Relaxed point defects in MgHgSeS (R3m)

Each is one defect in a periodic cell, named by the atoms that it adds and removes. Nearby atoms may have rearranged, and its site needn't be the most stable one. Unless it was free, the lattice is the bulk crystal's, which may come from another functional.

O in place of one Se atom (Hg12Mg12OS12Se11, charge +2), loosely relaxed in r2SCAN+rVV10:
48
Lattice="-8.3446 2.4089 -6.807 -2.0862 -8.4311 -6.807 -10.4308 1.2044 6.807" pbc="T T T"
Hg -10.719 -3.372 -10.629
Se -12.294 -4.993 -9.402
O -9.553 -5.456 -6.98
Mg -16.686 -4.791 -6.903
Mg -12.636 -4.761 -6.859
Mg -10.393 -1.266 -6.808
Mg -7.996 -4.599 -6.376
S -14.656 -6.023 -6.275
S -16.64 -2.379 -6.312
S -10.469 1.184 -6.328
S -10.721 -6.182 -6.155
S -12.505 -2.405 -6.215
S -6.07 -6.01 -6.102
S -8.232 -2.229 -6.085
Hg -16.271 -2.192 -3.886
Hg -10.633 1.09 -3.856
Hg -14.489 -6.07 -3.78
Hg -6.175 0.834 -3.833
Hg -12.536 -2.475 -3.654
Hg -14.675 1.206 -3.651
Hg -10.339 -5.963 -3.648
Hg -4.102 -2.381 -3.594
Hg -6.021 -6.092 -3.473
Hg -8.274 -2.142 -3.452
Se -8.273 -7.217 -2.66
Se -6.232 -3.596 -2.663
Se -10.374 -3.547 -2.655
Se -14.657 -3.699 -2.606
Se -1.969 -3.605 -2.581
Se -16.784 -0.038 -2.609
Se -12.586 -0.042 -2.623
Se -4.101 0.08 -2.582
Se -8.373 0.314 -2.597
Mg -10.409 -3.617 -0.089
Mg -6.175 -3.565 -0.113
Mg -8.349 -0.122 -0.058
Mg -12.5 0.008 -0.058
Mg -14.525 -3.553 -0.037
Mg -16.59 0.04 -0.04
Mg -0.042 -0.022 -0.037
Mg -4.208 0.06 -0.003
S -12.463 -4.837 0.544
S -10.45 -1.24 0.536
S -16.679 2.468 0.537
S -14.548 -1.176 0.632
S -6.249 -1.197 0.593
Hg -10.396 -1.093 3.036
Se -10.378 1.233 4.203

O in place of one Se atom (Hg12Mg12OS12Se11, charge -2), loosely relaxed in r2SCAN+rVV10:
48
Lattice="-8.3446 2.4089 -6.807 -2.0862 -8.4311 -6.807 -10.4308 1.2044 6.807" pbc="T T T"
Hg -8.16 -6.65 -10.308
Hg -9.935 -3.753 -10.29
Se -12.387 -4.739 -9.428
O -8.803 -4.968 -8.839
Mg -8.454 -4.831 -6.996
Mg -16.679 -4.805 -6.867
Mg -20.8 -4.802 -6.785
Mg -12.501 -4.815 -6.845
Mg -10.396 -1.17 -6.846
S -16.633 -2.372 -6.501
S -6.276 -5.992 -6.263
S -12.495 -2.382 -6.22
S -8.33 -2.404 -6.229
S -10.399 1.23 -6.156
S -14.583 -5.994 -6.149
S -10.472 -6.04 -6.094
Hg -17.358 -2.939 -3.827
Hg -6.167 -6.071 -3.698
Hg -4.119 -2.387 -3.672
Hg -8.296 -2.238 -3.663
Hg -12.682 -2.449 -3.647
Hg -14.745 1.042 -3.639
Hg -14.566 -5.942 -3.511
Hg -10.285 -5.926 -3.535
Hg -10.386 1.228 -3.537
Se -8.269 -7.349 -2.656
Se -6.249 -3.615 -2.702
Se -10.456 -3.468 -2.65
Se -16.708 -0.382 -2.679
Se -2.046 -3.636 -2.607
Se -14.809 -3.499 -2.603
Se -12.503 0.008 -2.586
Se -4.201 0.018 -2.593
Se -8.159 0.155 -2.637
Mg -10.396 -3.59 -0.06
Mg -6.22 -3.592 -0.125
Mg -16.673 -0.001 -0.103
Mg -8.326 0.025 -0.051
Mg -14.563 -3.619 -0.033
Mg -12.458 0.033 0.002
Mg -4.136 0.017 -0.031
S -14.555 -1.185 0.57
S -6.231 -1.202 0.59
S -16.652 2.384 0.586
S -12.465 -4.796 0.685
S -10.385 -1.186 0.655
Hg -10.274 -1.206 3.309
Se -10.373 1.244 4.242

O in place of one Se atom (Hg12Mg12OS12Se11, charge -1, atomic moments summing to 0.6 μB), relaxed in r2SCAN+rVV10:
48
Lattice="-8.3446 2.4089 -6.807 -2.0862 -8.4311 -6.807 -10.4308 1.2044 6.807" pbc="T T T"
Hg -10.114 -3.758 -10.295
Se -12.452 -4.773 -9.441
O -8.387 -4.83 -9.209
Mg -8.334 -4.808 -7.266
Mg -12.509 -4.81 -6.861
Mg -16.679 -4.813 -6.832
Mg -14.618 -1.218 -6.805
Mg -10.41 -1.187 -6.835
S -10.382 -5.995 -6.311
S -6.279 -5.995 -6.296
S -8.33 -2.439 -6.288
S -14.579 -6.009 -6.175
S -16.706 -2.424 -6.155
S -12.509 -2.399 -6.197
S -10.403 1.222 -6.192
Hg -10.266 -5.922 -3.764
Hg -6.229 -6.039 -3.746
Hg -8.33 -2.367 -3.734
Hg -14.546 -6.026 -3.574
Hg -17.053 -2.629 -3.553
Hg -12.618 -2.442 -3.623
Hg -4.192 -2.423 -3.569
Hg -14.673 1.123 -3.629
Hg -10.414 1.208 -3.6
Hg -6.222 1.579 -3.504
Se -8.31 -7.27 -2.618
Se -6.313 -3.652 -2.584
Se -14.727 -3.587 -2.566
Se -10.438 -3.561 -2.611
Se -2.058 -3.646 -2.597
Se -16.718 -0.135 -2.569
Se -12.518 -0.006 -2.577
Se -8.255 0.041 -2.638
Se -4.201 0.041 -2.603
Mg -8.331 0.001 -0.058
Mg -12.475 -7.202 -0.012
Mg -14.567 -3.613 0.014
Mg -10.419 -3.613 -0.019
Mg -16.67 0.026 0.012
Mg -12.496 0.008 0.011
Mg -4.149 0.007 -0.035
S -14.581 -1.194 0.648
S -10.402 -1.195 0.634
S -6.245 -1.208 0.607
S -12.473 -4.814 0.684
S -16.663 2.442 0.676
Hg -10.382 -1.155 3.234
Se -10.302 1.281 4.203

O in place of one Se atom (Hg12Mg12OS12Se11, charge +1, atomic moments summing to 0.7 μB), loosely relaxed in r2SCAN+rVV10:
48
Lattice="-8.3446 2.4089 -6.807 -2.0862 -8.4311 -6.807 -10.4308 1.2044 6.807" pbc="T T T"
Hg -9.933 -3.849 -10.481
Hg -8.305 -6.48 -10.433
Se -12.173 -4.898 -9.466
O -9.536 -5.475 -7.009
Mg -16.685 -4.758 -6.94
Mg -12.633 -4.768 -6.907
Mg -10.398 -1.235 -6.89
Mg -14.618 -1.22 -6.774
Mg -7.951 -4.591 -6.562
S -10.425 1.202 -6.326
S -14.642 -5.995 -6.222
S -16.691 -2.413 -6.181
S -12.508 -2.403 -6.228
S -10.708 -6.179 -6.146
S -6.057 -6.02 -6.146
S -8.234 -2.234 -6.146
Hg -10.529 1.113 -3.784
Hg -12.719 -2.477 -3.665
Hg -14.754 1.036 -3.687
Hg -14.594 -5.914 -3.624
Hg -10.23 -5.905 -3.587
Hg -17.417 -2.831 -3.597
Hg -4.098 -2.36 -3.615
Hg -5.938 -6.065 -3.523
Hg -8.174 -2.115 -3.528
Se -8.205 -7.316 -2.726
Se -1.999 -3.751 -2.682
Se -10.406 -3.442 -2.727
Se -4.303 0.149 -2.681
Se -8.199 0.344 -2.675
Se -6.218 -3.613 -2.585
Se -14.918 -3.501 -2.622
Se -16.742 -0.356 -2.628
Se -12.548 -0.024 -2.614
Mg -10.362 -3.634 -0.137
Mg -8.354 -0.116 -0.116
Mg -4.174 0.037 -0.084
Mg -14.472 -3.583 -0.036
Mg -12.466 0.028 -0.011
Mg -16.588 0.102 -0.024
S -12.414 -4.836 0.54
S -14.54 -1.175 0.622
S -10.416 -1.247 0.58
S -6.249 -1.207 0.569
S -16.653 2.5 0.566
Hg -10.276 -1.21 3.175
Se -10.405 1.235 4.083
Mg -10.401 1.207 6.686

O in place of one Se atom (Hg24Mg24OS24Se23), loosely relaxed in r2SCAN+rVV10:
96
Lattice="12.5169 7.2266 0 12.5169 -7.2266 0 -4.1723 4.8178 -13.6141" pbc="T T T"
Mg 2.109 1.218 -13.598
Mg 6.266 1.232 -13.608
Mg 0.065 4.81 -13.568
Mg 8.32 4.81 -13.565
Mg 16.717 4.887 -13.55
S 8.374 0.011 -13.014
S 12.555 0.004 -12.992
S -2.041 3.615 -12.987
S 10.437 3.613 -13.009
S 14.631 3.647 -12.99
S 18.813 3.657 -12.993
S 8.352 7.233 -12.988
S 12.528 7.209 -13.024
S 4.19 7.26 -13.027
S 4.191 0.079 -12.87
S 2.151 3.595 -12.881
S 6.215 3.611 -12.904
Hg 8.46 -0.032 -10.46
Hg 12.451 7.165 -10.478
Hg 4.184 7.358 -10.48
Hg 12.635 -0.021 -10.426
Hg -1.985 3.564 -10.415
Hg 10.389 3.567 -10.447
Hg 14.622 3.725 -10.422
Hg 18.82 3.738 -10.431
Hg 8.277 7.211 -10.423
Hg 4.204 0.328 -10.286
Hg 2.359 3.474 -10.293
Hg 6.026 3.493 -10.32
Se 10.511 -1.219 -9.378
Se 6.271 -1.076 -9.388
Se 0.125 2.37 -9.398
Se 8.261 2.404 -9.397
Se 12.542 2.425 -9.407
Se 16.723 2.488 -9.373
Se 2.194 5.968 -9.402
Se 6.185 5.974 -9.402
Se 10.393 6.001 -9.38
Se 14.657 6.145 -9.4
Se 8.366 9.653 -9.395
O 4.212 2.446 -9.323
Mg 4.199 2.427 -7.361
Mg 6.277 -1.182 -6.823
Mg 10.443 -1.193 -6.797
Mg 14.621 -1.192 -6.835
Mg 0.028 2.411 -6.823
Mg 8.364 2.433 -6.828
Mg 12.533 2.41 -6.823
Mg 16.703 2.414 -6.792
Mg 20.877 2.423 -6.815
Mg 6.28 6.039 -6.838
Mg 10.448 6.035 -6.799
Mg 14.621 6.037 -6.83
S 4.193 4.767 -6.351
S 2.178 1.248 -6.314
S 6.221 1.258 -6.328
S 8.348 -2.394 -6.186
S 12.536 -2.402 -6.194
S 10.438 1.219 -6.189
S 14.615 1.204 -6.181
S 18.795 1.213 -6.185
S 8.361 4.843 -6.176
S 12.544 4.829 -6.207
S 16.708 4.833 -6.187
S 10.455 8.448 -6.185
Hg 16.729 -2.493 -3.831
Hg 2.243 1.264 -3.784
Hg 6.195 1.268 -3.801
Hg 8.36 -2.352 -3.61
Hg 12.554 -2.401 -3.632
Hg 10.427 1.221 -3.613
Hg 14.624 1.174 -3.599
Hg 18.782 1.221 -3.616
Hg 22.998 1.209 -3.613
Hg 16.707 4.846 -3.633
Hg 8.361 4.881 -3.604
Hg 12.559 4.881 -3.639
Se 10.446 -3.587 -2.567
Se 14.659 -3.602 -2.609
Se 16.718 -0.09 -2.643
Se 4.222 0.023 -2.553
Se 8.28 0.076 -2.6
Se 6.266 3.624 -2.608
Se 14.622 3.61 -2.59
Se 18.802 3.636 -2.563
Se 10.466 3.655 -2.592
Se 12.642 7.302 -2.631
Se 12.502 0.001 -2.539
Se 20.891 0.058 -2.525
Mg 16.701 -0.017 -0.064
Mg 14.637 -3.616 -0.027
Mg 18.793 -3.582 -0.028
Mg 0.05 0.015 -0.045
Mg 8.348 0.012 -0.019
Mg 10.454 3.647 -0.017
Mg 14.615 3.613 -0.015
